Relaxed structures: amorphous In51Ga19Al15Sn15 oxide

A learned potential made each cell by melting and quenching, and DFT then relaxed it at 0 K.

A cell of the glass, with its volume free (Al6Ga7In19O60Sn6), relaxed in r2SCAN+rVV10:
98
Lattice="10.8291 0 0 0 10.8291 0 0 0 10.8291" pbc="T T T"
Al 3.342 0.157 0.045
O 4.701 7.062 0.024
In 2.773 7.95 0.145
In 1.169 4.913 0.239
O 7.522 1.534 0.548
O 0.58 2.967 0.477
O 5.805 4.862 0.613
In 5.975 8.701 0.6
In 9.446 2.266 0.683
O 3.207 4.308 0.686
Al 6.556 3.18 0.818
In 8.77 5.93 1.021
O 3.961 9.537 1.111
O 8.18 3.947 1.158
Al 4.302 5.623 1.378
O 2.873 1.078 1.568
O 0.587 9.363 1.632
O 10.723 5.616 1.829
O 2.989 6.848 1.886
O 5.584 2.566 2.22
O 10.22 1.241 2.325
In 3.447 2.939 2.372
O 8.497 7.544 2.464
O 5.802 8.308 2.627
In 1.291 0.347 2.704
O 4.581 5.014 3.047
In 3.741 8.454 3.057
In 9.935 8.922 3.061
O 2 3.984 3.447
Al 7.232 8.177 3.592
Sn 0.248 4.965 3.653
O 8.16 2.543 3.944
O 2.358 9.65 4.021
Ga 9.623 1.362 4.076
Sn 6.173 2.763 4.084
O 8.012 9.686 4.1
O 10.628 10.549 4.268
O 1.497 6.256 4.457
O 1.844 1.443 4.567
O 10.429 3.151 4.608
Sn 3.389 5.223 4.643
O 9.284 5.394 4.562
O 4.212 2.944 4.653
O 3.719 7.365 4.835
O 10.341 8.162 5.02
O 6.976 7.316 5.099
O 5.935 1.074 5.176
Al 8.696 3.818 5.177
O 6.893 4 5.531
Ga 2.002 10.725 5.509
In 1.628 7.829 5.81
In 1.191 2.858 5.946
In 8.866 6.987 5.9
Al 10.072 9.832 5.894
O 9.206 0.735 5.967
Ga 4.424 1.698 6.09
In 7.228 10.508 6.057
O 4.748 5.485 6.228
O 2.417 4.41 6.276
In 5.247 7.523 6.368
O 0.908 9.722 6.61
O 3.237 0.474 6.756
O 5.517 9.579 6.784
O 9.136 3.606 6.874
O 8.709 9.103 6.908
Ga 5.807 4.24 7.093
O 0.772 6.556 7.286
O 0.378 1.744 7.497
O 4.864 2.704 7.546
O 3.25 7.878 7.459
Ga 9.221 1.837 7.602
O 8.961 6.398 7.864
O 7.571 0.931 8.001
In 2.599 5.749 7.967
In 3.84 9.788 8.087
O 6.195 7.375 8.288
Ga 8.89 4.554 8.542
O 6.993 4.55 8.56
O 4.373 5.097 8.826
In 8.008 8.312 8.806
Ga 10.691 6.777 8.869
O 1.788 3.975 9.019
O 9.452 2.868 9.252
Sn 0.796 2.221 9.423
In 3.814 3.189 9.492
O 9.983 8.336 9.542
Sn 6.623 0.816 9.747
O 2.654 1.449 9.743
Sn 5.989 5.935 9.698
O 4.785 10.705 9.734
O 1.585 6.642 9.897
O 2.288 9.712 9.93
O 9.96 5.416 9.988
O 10.392 0.742 10.088
O 7.263 9.753 10.205
O 5.569 2.479 10.278
In 0.224 9.754 10.444
O 7.459 7.05 10.638

A cell of the glass, with its volume free (Al6Ga8In20O61Sn5), relaxed in r2SCAN+rVV10:
100
Lattice="10.878 0 0 0 10.878 0 0 0 10.878" pbc="T T T"
O 1.972 2.903 0.033
O 2.513 9.335 0.033
O 5.089 4.482 0.117
O 2.254 6.119 0.591
O 5.682 9.564 0.619
O 6.87 6.209 0.692
O 8.127 8.36 0.894
O 6.776 1.071 0.978
O 7.631 3.764 1.229
O 0.041 7.961 1.242
O 3.999 0.848 1.28
Al 10.364 1.18 1.385
Ga 2.498 1.853 1.416
Al 6.096 4.683 1.538
O 9.62 10.515 1.607
In 7.567 10.175 1.715
O 9.348 5.633 1.771
In 3.82 9.623 1.776
O 4.423 7.5 1.935
O 1.122 0.734 1.99
Ga 7.75 7.118 2.3
Al 10.497 6.746 2.449
Ga 2.584 6.805 2.353
In 5.553 1.517 2.642
In 0.454 9.664 2.642
O 9.975 2.304 2.689
O 5.263 3.597 2.666
O 2.226 8.64 2.799
O 2.424 3.051 2.869
In 8.716 3.957 3.039
O 6.706 5.653 3.142
O 1.023 6.193 3.288
O 6.652 8.321 3.394
O 3.577 5.726 3.546
O 9.236 7.441 3.482
O 7.103 0.259 3.575
O 4.38 10.477 3.642
Sn 5.196 6.892 3.774
Ga 3.803 3.835 3.869
In 0.767 2.59 4.026
O 10.184 10.185 4.304
O 10.203 4.534 4.446
O 4.586 2.109 4.552
In 8.803 0.805 4.71
O 7.912 2.805 4.659
Al 3.672 0.639 4.947
In 5.998 9.74 4.904
O 1.91 0.851 5.057
In 9.288 8.552 5.206
Sn 0.797 5.815 5.332
O 1.726 3.978 5.418
In 6.215 3.563 5.618
O 4.442 4.535 5.567
O 0.393 7.768 5.554
O 5.079 7.782 5.586
O 10.369 1.979 5.652
O 7.83 10.048 5.969
O 4.653 10.723 6.189
In 9.321 3.741 6.257
O 7.65 5.046 6.283
O 2.37 6.152 6.752
Sn 1.128 1.234 6.922
Sn 3 4.165 7.042
O 10.391 5.386 7.008
O 2.981 2.126 7.189
O 6.417 2.551 7.348
In 3.903 7.534 7.34
O 9.16 8.036 7.256
O 10.632 10.608 7.326
In 0.516 8.651 7.449
O 2.549 9.11 7.641
In 5.153 0.968 7.809
In 7.976 6.363 7.852
In 7.948 9.58 8.141
O 10.749 2.205 8.24
O 4.329 4.708 8.414
O 6.668 7.847 8.575
O 1.669 4.217 8.774
In 0.187 5.699 8.924
O 7.015 0.263 8.976
O 1.515 0.472 8.986
Al 10.572 0.423 9.136
O 7.716 4.659 9.11
O 4.598 10.28 9.148
In 5.965 3.606 9.183
Ga 2.827 10.129 9.231
O 0.871 7.594 9.257
O 3.971 7.255 9.461
O 9.7 9.766 9.573
O 4.914 1.945 9.692
Al 0.547 2.909 9.795
O 9.27 6.725 9.8
O 10.364 4.267 10.288
In 3.195 4.528 10.313
Ga 5.712 0.389 10.448
Ga 2.358 7.599 10.37
In 5.787 7.717 10.507
O 10.464 1.528 10.576
Sn 8.598 5.059 10.848
Ga 9.713 8.346 10.754

A cell of the glass, with its volume free (Al5Ga7In20O60Sn6), relaxed in r2SCAN+rVV10:
98
Lattice="10.8423 0 0 0 10.8423 0 0 0 10.8423" pbc="T T T"
O 4.109 10.134 0.102
In 6.235 10.74 0.229
O 8.58 0.55 0.291
Ga 1.38 3.541 0.435
O 5.486 4.353 0.403
Sn 10.066 6.35 0.502
O 7.397 8.962 0.507
Al 2.374 10.605 0.545
In 4.253 2.558 0.634
In 7.346 3.156 0.804
O 0.477 10.428 0.84
O 2.542 1.451 1.147
In 6.425 6.184 1.308
O 6.046 1.658 1.364
O 4.711 7.414 1.371
O 9.77 8.102 1.437
Sn 10.093 1.179 1.567
O 8.987 2.795 2.009
O 2.457 9.338 1.969
O 1.514 4.043 2.219
O 1.427 7 2.243
O 10.021 5.46 2.356
Sn 0.47 9.02 2.352
O 5.918 10.096 2.42
Sn 7.696 9.19 2.496
O 7.087 4.511 2.557
O 9.487 10.294 2.704
O 4.213 2.881 2.82
Sn 3.364 7.623 2.751
O 7.263 7.26 2.868
Al 0.848 5.482 2.983
Ga 8.843 4.219 3.188
In 5.228 0.943 3.321
O 0.305 1.463 3.301
In 2.253 2.247 3.306
O 3.854 5.821 3.559
In 5.432 4.112 3.972
O 3.349 0.613 4.153
O 0.633 9.083 4.306
O 6.377 2.165 4.491
O 7.849 9.328 4.456
O 3.495 8.336 4.649
O 0.941 5.789 4.704
O 9.295 3.815 4.888
In 7.416 7.359 5.003
In 9.741 10.05 5.048
O 1.701 3.023 5.23
O 6.533 5.391 5.271
In 2.317 10.096 5.25
In 10.655 2.243 5.44
In 2.876 5.71 5.415
O 8.96 1.067 5.491
O 9.104 6.34 5.525
Al 7.387 1.717 5.836
O 4.256 4.107 5.807
O 0.677 0.098 6.232
Al 4.395 8.281 6.227
Ga 10.768 5.942 6.285
O 6.107 8.383 6.276
Ga 8.286 4.803 6.352
O 9.042 9.009 6.697
O 7.46 3.189 6.809
O 4.135 6.655 6.815
Ga 5.451 5.299 6.891
O 3.513 9.584 6.986
O 6.613 0.754 7.146
In 2.763 3.244 7.06
O 1.764 5.079 7.254
O 0.445 7.443 7.294
In 7.219 9.615 7.516
O 9.812 4.867 7.566
O 2.766 1.384 7.746
O 7.136 5.745 7.67
O 0.058 2.247 7.767
Al 10.001 8.406 8.069
Sn 0.905 0.504 8.213
O 4.843 4.168 8.33
In 6.38 2.596 8.453
In 4.069 0.01 8.635
O 10.306 10.044 8.774
In 1.406 6.361 8.888
O 8.392 8.17 8.945
In 9.926 3.444 9.134
O 5.765 9.586 9.064
Ga 7.501 6.58 9.227
O 2.11 10.509 9.568
O 5.196 1.49 9.72
O 7.959 3.155 9.692
O 3.217 6.638 9.787
Ga 4.37 5.123 9.893
O 10.752 7.562 9.854
O 5.82 6.594 9.977
O 2.953 3.822 10.346
O 0.339 4.947 10.335
In 4.542 8.212 10.27
In 9.364 9.519 10.583
O 0.071 2.316 10.794
O 8.226 5.823 10.821

A cell of the glass, with its volume free (Al6Ga7In19O60Sn6), relaxed in r2SCAN+rVV10:
98
Lattice="10.6609 0 0 0 10.6609 0 0 0 10.6609" pbc="T T T"
O 5.6 5.198 0.021
In 3.732 3.924 0.137
In 3.623 9.97 0.132
O 9.998 2.607 0.592
O 8.474 9.106 0.581
O 9.749 6.418 0.727
In 4.453 6.89 0.749
O 1.259 8.562 0.835
Sn 6.114 1.262 0.941
O 5.877 9.965 0.921
Sn 10.221 9.511 1.224
In 1.153 1.733 1.35
O 5.253 3.01 1.414
Al 7.061 8.839 1.489
O 2.741 0.432 1.614
O 8.204 4.336 1.744
O 6.376 7.257 1.669
O 2.524 3.393 1.761
O 1.682 5.93 1.834
In 6.32 4.922 2.244
O 3.725 8.587 2.187
O 7.608 1.232 2.385
O 10.46 0.354 2.504
Ga 9.511 6.43 2.516
O 4.436 5.777 2.567
In 9.09 2.664 2.732
In 1.822 7.716 2.832
O 5.045 0.754 2.938
Al 1.416 4.493 2.864
O 10.132 8.261 3.013
O 0.482 2.898 3.099
In 4.059 2.756 3.244
Al 3.416 10.513 3.252
O 7.11 9.106 3.363
In 5.187 7.749 3.479
O 10.567 5.308 3.565
Ga 6.68 0.272 3.692
O 8.058 6.392 3.715
O 1.96 9.558 3.92
O 5.726 3.706 4.029
O 2.864 1.33 4.211
O 2.493 4.128 4.325
In 0.058 10.074 4.493
O 8.465 3.494 4.581
Ga 8.371 8.032 4.637
O 4.317 9.488 4.618
O 2.416 7.144 4.835
In 1.328 2.431 5.049
Ga 9.326 5.203 5.022
O 5.254 6.572 5.121
O 10.249 1.319 5.289
O 6.924 0.66 5.445
Ga 6.777 3.645 5.525
In 3.558 5.438 5.491
Al 2.695 8.797 5.481
O 8.957 9.632 5.507
O 9.752 6.989 5.576
Ga 8.65 1.128 6.173
O 7.135 7.989 6.185
O 1.112 9.224 6.346
O 7.81 5.199 6.381
Al 6.379 6.355 6.435
In 5.303 9.876 6.439
O 10.31 4.423 6.595
O 5.436 4.535 6.661
O 3.733 8.593 6.907
O 2.025 2.532 7.031
O 7.645 2.598 7.006
In 0.532 7.053 6.992
O 4.687 1.127 7.13
O 2.247 5.553 7.229
Al 8.797 3.955 7.531
Sn 8.301 9.136 7.463
O 9.189 0.333 7.861
O 6.619 9.986 8.048
Sn 1.07 3.941 8.12
O 5.656 6.662 8.06
O 9.759 8.211 8.304
In 6.323 1.411 8.431
In 3.53 7.195 8.399
Sn 3.314 1.696 8.46
O 9.916 2.864 8.534
In 0.685 9.754 8.454
O 1.523 7.784 8.74
Sn 5.931 4.827 8.758
O 2.447 0.004 9.015
O 4.812 3.21 8.954
O 7.895 4.566 8.96
O 0.138 5.262 9.262
O 2.162 2.94 9.626
Ga 9.402 1.478 9.704
O 4.718 1.009 10.015
O 4.298 8.296 9.952
O 7.538 1.644 10.099
O 3.055 5.817 10.071
O 10.595 0.136 10.257
In 1.079 6.65 10.529
In 9.234 4.542 10.582

A cell of the glass, with its volume free (Al6Ga8In20O63Sn6), relaxed in r2SCAN+rVV10:
103
Lattice="10.9839 0 0 0 10.9839 0 0 0 10.9839" pbc="T T T"
In 1.352 1.683 0.056
O 4.379 5.705 0.148
O 3.601 8.525 0.07
O 3.224 0.723 0.27
O 0.97 10.483 0.34
O 8.936 0.347 0.416
O 8.45 3.268 0.535
In 2.522 6.694 0.504
O 0.467 5.449 0.562
In 7.253 9.911 0.634
Ga 10.281 6.942 0.792
Ga 5.761 6.633 1.009
O 7.04 5.324 1.143
O 5.145 2.805 1.2
O 6.228 0.6 1.264
O 0.24 2.73 1.419
O 9.816 8.443 1.84
In 9.313 1.819 1.984
O 2.534 4.891 1.988
O 1.876 7.858 2.055
In 0.663 9.586 2.392
Al 6.23 1.889 2.502
In 4.474 4.34 2.458
Sn 0.621 4.403 2.508
O 7.225 8.845 2.528
Ga 7.836 4.764 2.722
O 4.927 6.643 2.703
O 10.527 6.104 2.798
O 10.407 0.275 2.928
Al 8.681 8 3.118
O 2.01 0.115 3.241
O 6.436 3.645 3.313
O 9.276 3.717 3.287
O 7.775 1.439 3.361
O 7.78 6.459 3.507
Ga 5.93 8.034 3.582
O 5.044 1.402 3.728
In 2.948 7.37 3.822
O 4.387 9.016 3.894
Ga 0.639 1.104 4.015
O 0.972 2.934 4.005
In 3.73 10.935 4.282
O 1.076 8.527 4.367
O 4.148 4.003 4.528
O 1.661 5.646 4.454
Sn 0.032 6.796 4.733
O 9.411 8.084 4.741
In 8.141 2.778 4.964
Al 4.978 2.534 5.073
In 2.279 3.74 5.342
O 6.477 7.954 5.335
O 9.895 5.449 5.625
O 0.239 0.423 5.7
In 8.011 6.663 5.711
O 3.654 7.139 5.823
O 3.54 1.794 5.863
O 6.371 2.388 6.129
O 2.934 10.021 6.09
In 0.924 9.472 6.245
O 7.546 4.659 6.414
O 9.787 2.732 6.525
In 4.898 8.656 6.481
O 0.837 7.395 6.81
O 5.311 10.726 6.881
O 2.206 4.305 7.28
Sn 9.372 4.549 7.349
In 2.688 6.348 7.447
Sn 3.452 0.423 7.493
Sn 10.719 1.125 7.547
O 8.869 6.8 7.724
O 1.766 1.641 7.82
In 6.401 3.459 7.947
O 8.708 0.724 8.066
O 0.065 10.089 8.072
O 6.254 8.613 8.159
In 6.931 10.675 8.272
Al 2.927 3.097 8.433
O 4.475 4.22 8.448
O 10.823 5.05 8.546
O 4.344 7.06 8.621
In 10.792 7.195 8.603
O 3.203 9.851 8.835
O 4.08 1.766 8.854
O 8.374 3.824 8.962
In 7.635 7.431 9.31
O 6.579 1.882 9.41
Al 4.871 5.597 9.44
O 6.616 5.489 9.517
O 1.91 6.298 9.452
O 10.729 1.498 9.603
Ga 4.819 8.719 9.588
O 8.311 9.377 9.761
In 8.642 1.902 9.922
Ga 0.96 4.741 9.919
O 2.12 3.369 10.01
O 5.644 10.443 10.004
In 10.239 10.125 10.089
O 10.97 8.111 10.398
Al 7.943 4.758 10.622
O 8.967 6.252 10.616
Ga 2.657 10.024 10.638
Sn 5.072 1.353 10.707
O 6.251 8.012 10.919

A cell of the glass, with its volume free (Al6Ga7In21O63Sn6), relaxed in r2SCAN+rVV10:
103
Lattice="10.9809 0 0 0 10.9809 0 0 0 10.9809" pbc="T T T"
O 3.549 2.871 0.057
O 9.428 4.483 0.208
O 1.834 6.177 0.403
In 10.252 0.09 0.454
Al 4.797 3.956 0.571
In 7.497 5.01 0.656
O 3.736 10.816 0.667
Al 7.127 1.583 0.848
O 6.382 3.182 0.853
O 8.907 1.736 1.21
O 4.811 7.619 1.198
In 8.619 8.341 1.216
In 10.901 5.718 1.326
O 1.005 0.839 1.411
In 1.799 2.727 1.52
O 1.815 8.806 1.563
In 5.429 9.664 1.556
In 3.154 6.711 1.947
O 6.345 0.553 2.008
O 9.876 9.799 2.012
O 4.037 4.573 2.083
Sn 2.503 10.685 2.234
O 0.208 3.851 2.325
O 9.612 6.958 2.621
O 8.291 4.45 2.704
O 7.139 8.745 2.68
Sn 9.475 2.812 2.8
O 3.112 1.811 2.892
O 1.252 6.644 2.942
In 0.201 8.581 3.161
O 4.197 9.842 3.303
Sn 4.029 3.379 3.681
O 1.354 10.295 3.846
In 6.463 0.879 4.002
O 3.665 6.902 4.021
O 8.35 1.802 4.116
O 10.881 2.035 4.158
O 5.822 2.966 4.233
In 9.037 5.647 4.257
Ga 7.844 8.802 4.39
O 2.468 4.219 4.498
Ga 4.454 8.471 4.562
O 9.799 9.241 4.712
O 0.059 5.194 4.828
Sn 1.855 6.258 4.811
Ga 0.734 3.482 4.908
In 9.675 0.368 4.992
O 7.66 10.509 5.151
O 8.384 7.266 5.42
O 0.905 7.963 5.445
O 6.111 8.431 5.395
O 5.419 0.722 5.758
O 8.46 4.379 5.822
In 1.958 10.126 5.78
O 2.715 1.13 6.116
O 5.655 5.328 6.144
O 3.643 8.956 6.134
In 6.614 3.45 6.171
Ga 10.133 7.811 6.195
O 10.913 0.535 6.721
O 0.999 3.402 6.715
O 2.554 6.074 6.682
In 6.259 10.129 6.845
In 6.651 6.966 6.942
Al 4.268 1.278 6.962
Ga 1.333 1.709 7.209
O 4.781 2.937 7.218
O 10.144 6.17 7.154
Al 8.936 4.735 7.529
In 4.172 4.923 7.536
O 9.696 8.755 7.707
In 2.911 7.943 7.837
O 1.811 9.869 7.845
O 7.845 0.014 7.995
O 7.803 3.169 7.96
In 0.902 5.3 7.963
O 4.653 0.058 8.193
O 7.849 5.929 8.334
O 6.882 8.647 8.288
O 4.815 6.847 8.365
In 10.751 10.301 8.448
O 10.236 4.117 8.566
Ga 8.097 1.612 8.816
O 2.658 4.47 8.823
O 1.154 7.243 8.788
O 2.193 1.541 8.857
In 9.034 7.435 9.213
Al 7.295 10.075 9.525
O 9.868 1.405 9.602
In 3.138 10.652 9.615
Al 2.427 3.043 9.732
O 3.318 8.501 9.896
Ga 10.219 3.208 10.12
O 7.115 0.858 10.25
Sn 5.413 7.394 10.262
O 8.845 9.579 10.295
O 0.772 10.016 10.251
Sn 1.356 8.036 10.633
O 6.056 9.324 10.575
O 0.967 3.283 10.671
O 5.46 5.333 10.694
O 7.517 7.006 10.927
O 10.348 7.366 10.938
